Relaxed crystal structures

La(OH)Se (P21/m), relaxed in r2SCAN:
{"group": "P2_1/m", "cell": {"a": 5.978, "b": 4.266, "c": 6.807, "beta": 114.26}, "sites": [["La", "2e", 0.1502, 0.25, 0.2825], ["O", "2e", 0.8276, 0.25, 0.9069], ["H", "2e", 0.6615, 0.25, 0.8987], ["Se", "2e", 0.6881, 0.25, 0.3575]]}

Mo3O9·H2O (Cm), relaxed in r2SCAN:
{"group": "Cm", "cell": {"a": 7.61, "b": 12.483, "c": 5.427, "beta": 134.37}, "sites": [["Mo", "2a", 0.062, 0, 0.07], ["Mo", "4b", 0.3218, 0.2506, 0.0664], ["O", "2a", 0.2778, 0, 0.5011], ["O", "2a", 0.718, 0, 0.4552], ["O", "4b", 0.0184, 0.2947, 0.0269], ["O", "4b", 0.1604, 0.1109, -0.03], ["O", "4b", 0.8371, 0.1078, 0.0151], ["O", "4b", 0.5119, 0.2435, 0.5103], ["H", "4b", 0.6887, 0.0615, 0.322]]}

NbWO5(OH) (P1), relaxed in r2SCAN:
{"group": "P1", "cell": {"a": 5.43, "b": 5.546, "c": 5.407, "alpha": 58.56, "beta": 60.18, "gamma": 58.94}, "sites": [["W", "1a", 0.02, 0.03, 0.01], ["Nb", "1a", 0.5028, 0.5219, 0.5191], ["O", "1a", 0.8136, 0.1928, 0.2935], ["O", "1a", 0.2761, 0.7707, 0.7308], ["O", "1a", 0.3584, 0.7549, 0.1868], ["O", "1a", 0.7279, 0.1926, 0.8421], ["O", "1a", 0.2273, 0.2895, 0.72], ["O", "1a", 0.8815, 0.6511, 0.3073], ["H", "1a", 1.0358, 0.4982, 0.4068]]}

NbMoO5(OH) (P1), relaxed in r2SCAN:
{"group": "P1", "cell": {"a": 5.442, "b": 5.513, "c": 5.43, "alpha": 57.5, "beta": 59.33, "gamma": 57.84}, "sites": [["Mo", "1a", 0.012, 0.044, 0.008], ["Nb", "1a", 0.5007, 0.5403, 0.5019], ["O", "1a", 0.7973, 0.1515, 0.3268], ["O", "1a", 0.2902, 0.8304, 0.6619], ["O", "1a", 0.3612, 0.7309, 0.1689], ["O", "1a", 0.7194, 0.2163, 0.8398], ["O", "1a", 0.2054, 0.3148, 0.7597], ["O", "1a", 0.9007, 0.6319, 0.2534], ["H", "1a", 0.0846, 0.4548, 0.2816]]}

VMoO5(OH) (P1), relaxed in r2SCAN:
{"group": "P1", "cell": {"a": 5.332, "b": 5.304, "c": 5.305, "alpha": 58.92, "beta": 57.63, "gamma": 59.18}, "sites": [["Mo", "1a", 0.012, 0.044, 0.008], ["V", "1a", 0.5087, 0.5416, 0.4852], ["O", "1a", 0.8177, 0.149, 0.3461], ["O", "1a", 0.3175, 0.8008, 0.6679], ["O", "1a", 0.3978, 0.7204, 0.1825], ["O", "1a", 0.7203, 0.2254, 0.8598], ["O", "1a", 0.2403, 0.304, 0.751], ["O", "1a", 0.9118, 0.6257, 0.2611], ["H", "1a", 0.0933, 0.4443, 0.2274]]}

VO2(OH) (Cc), relaxed in r2SCAN:
{"group": "Cc", "cell": {"a": 8.689, "b": 4.763, "c": 5.402, "beta": 123.83}, "sites": [["V", "4a", 0.008, 0.2598, 0.055], ["O", "4a", 0.0735, 0.5516, 0.2483], ["O", "4a", 0.9466, 0.945, 0.7298], ["O", "4a", 0.2572, 0.1023, 0.2469], ["H", "4a", 0.2502, 0.8997, 0.2618]]}

VWO5(OH) (P1), relaxed in r2SCAN:
{"group": "P1", "cell": {"a": 5.339, "b": 5.277, "c": 5.29, "alpha": 59.12, "beta": 57.52, "gamma": 58.72}, "sites": [["W", "1a", 0.02, 0.033, 0.008], ["V", "1a", 0.5119, 0.5298, 0.4923], ["O", "1a", 0.8202, 0.1489, 0.3493], ["O", "1a", 0.324, 0.7983, 0.6753], ["O", "1a", 0.4011, 0.7209, 0.1868], ["O", "1a", 0.721, 0.2248, 0.8613], ["O", "1a", 0.2404, 0.3065, 0.7524], ["O", "1a", 0.9198, 0.6225, 0.2607], ["H", "1a", 0.1002, 0.437, 0.2269]]}

VMoO5(OH) (P1), relaxed in r2SCAN:
{"group": "P1", "cell": {"a": 5.126, "b": 5.156, "c": 4.092, "alpha": 90.28, "beta": 89.36, "gamma": 87.71}, "sites": [["Mo", "1a", 0.03, 0, 0.07], ["V", "1a", 0.5093, 0.4681, 0.0758], ["O", "1a", 0.3086, 0.7854, -0.013], ["O", "1a", 0.6992, 0.1839, -0.0128], ["O", "1a", 0.1956, 0.3028, -0.0122], ["O", "1a", 0.8185, 0.6702, -0.0266], ["O", "1a", 0.0156, 0.9949, 0.4855], ["O", "1a", 0.5043, 0.4798, 0.4623], ["H", "1a", 0.955, 0.5372, 0.9178]]}

VMoO5(OH) (P1), relaxed in r2SCAN:
{"group": "P1", "cell": {"a": 5.184, "b": 5.206, "c": 4.003, "alpha": 88.99, "beta": 90.7, "gamma": 88.84}, "sites": [["Mo", "1a", 0.9875, 0.0325, 0.07], ["V", "1a", 0.4767, 0.5216, 0.0777], ["O", "1a", 0.2967, 0.7928, 0.9967], ["O", "1a", 0.6925, 0.1991, 0.9947], ["O", "1a", 0.1946, 0.3045, 0.9956], ["O", "1a", 0.8101, 0.6833, 0.9836], ["O", "1a", -0.0032, 0.008, 0.4974], ["O", "1a", 0.4911, 0.5025, 0.4751], ["H", "1a", 0.942, 0.5537, 0.9327]]}

VMoO5(OH) (Cm), relaxed in r2SCAN:
{"group": "Cm", "cell": {"a": 9.533, "b": 3.658, "c": 6.731, "beta": 102.96}, "sites": [["V", "2a", 0, 0, 0], ["Mo", "2a", 0.258, 0, 0.7129], ["O", "2a", 0.0745, 0, 0.678], ["O", "2a", 0.1927, 0, 0.0574], ["O", "2a", 0.2877, 0, 0.4747], ["O", "2a", 0.4634, 0, 0.9204], ["O", "2a", 0.8016, 0, 0.7998], ["O", "2a", 0.9667, 0, 0.2168], ["H", "2a", 0.2437, 0, 0.2015]]}
